Relaxed crystal structures

U3Fe6Ge2 (Im-3m), relaxed in r2SCAN:
{"group": "Im-3m", "cell": {"a": 8.861}, "sites": [["U", "12e", 0.2775, 0, 0], ["Fe", "24h", 0, 0.3441, 0.3441], ["Ge", "8c", 0.25, 0.25, 0.25]]}

LuFe4Ge2 (Pnnm), no spin, relaxed in r2SCAN:
{"group": "Pnnm", "cell": {"a": 6.932, "b": 7.242, "c": 3.713}, "sites": [["Lu", "2a", 0, 0, 0], ["Fe", "4g", 0.1416, 0.4089, 0], ["Fe", "4g", 0.4285, 0.1427, 0], ["Ge", "4g", 0.2725, 0.7081, 0]]}

Lu3Fe4Ge4 (Immm), relaxed in r2SCAN:
{"group": "Immm", "cell": {"a": 4.113, "b": 6.771, "c": 13.308}, "sites": [["Lu", "2a", 0, 0, 0], ["Lu", "4j", 0.5, 0, 0.3733], ["Fe", "8l", 0, 0.3216, 0.3266], ["Ge", "4h", 0, 0.1957, 0.5], ["Ge", "4i", 0, 0, 0.2234]]}

Ti2Fe3Ge (P63/mmc), relaxed in r2SCAN:
{"group": "P6_3/mmc", "cell": {"a": 4.824, "c": 7.981}, "sites": [["Ti", "4f", "1/3", "2/3", 0.0643], ["Fe", "6h", 0.8281, 0.6562, 0.25], ["Ge", "2a", 0, 0, 0]]}

V2Fe3Ge (P63/mmc), relaxed in r2SCAN:
{"group": "P6_3/mmc", "cell": {"a": 4.737, "c": 7.975}, "sites": [["V", "4f", "1/3", "2/3", 0.0661], ["Fe", "6h", 0.8282, 0.6564, 0.25], ["Ge", "2a", 0, 0, 0]]}
